Relaxed structures: Fm-3m TbAs(100) on Fm-3m NaBr(100)

1 cell of TbAs(100) on 1 of NaBr(100), with [01-1] along [011]; the film is strained by +1.1% and +1.1% in the plane and −0.1% along its normal. The learned potential PET-MAD placed the film on the substrate, for up to three pairs of terminations. DFT then relaxed up to 6 Å on each side of the interface, with the rest of the substrate held and the rest of the film rigid, and the same atoms of each slab alone.

The interface (4 As, 7 Br, 7 Na and 4 Tb atoms), relaxed in r2SCAN+rVV10:
22
Lattice="4.165 0 0 0 4.165 0 0 0 43.2" pbc="T T F"
Br 2.084 2.077 6.887
Na 0.003 4.162 7.016
Na 2.091 2.085 9.877
Br 0 4.162 9.915
Na 0 0 12.848
Br 2.083 2.083 12.848
Br 0 0 15.793
Na 2.083 2.083 15.793
Na 0 0 18.738
Br 2.083 2.083 18.738
Br 4.163 0.002 21.701
Na 2.081 2.085 21.663
Br 2.082 2.088 24.618
Na 0 0.006 24.671
As 0.002 0.006 27.599
Tb 2.085 2.089 27.658
Tb 0.002 0.007 30.503
As 2.085 2.09 30.529
As 0.001 0.008 33.405
Tb 2.086 2.091 33.434
Tb 0 0.011 36.217
As 2.085 2.092 36.354

The strained slab of Fm-3m TbAs(100) alone (4 As and 4 Tb atoms), relaxed in r2SCAN+rVV10:
8
Lattice="4.165 0 0 0 4.165 0 0 0 22.4" pbc="T T F"
As 0.003 0.021 6.819
Tb 2.083 2.105 6.961
Tb 0.003 0.019 9.738
As 2.084 2.102 9.776
As 0.003 0.017 12.631
Tb 2.089 2.1 12.661
Tb 0.003 0.019 15.443
As 2.088 2.1 15.581
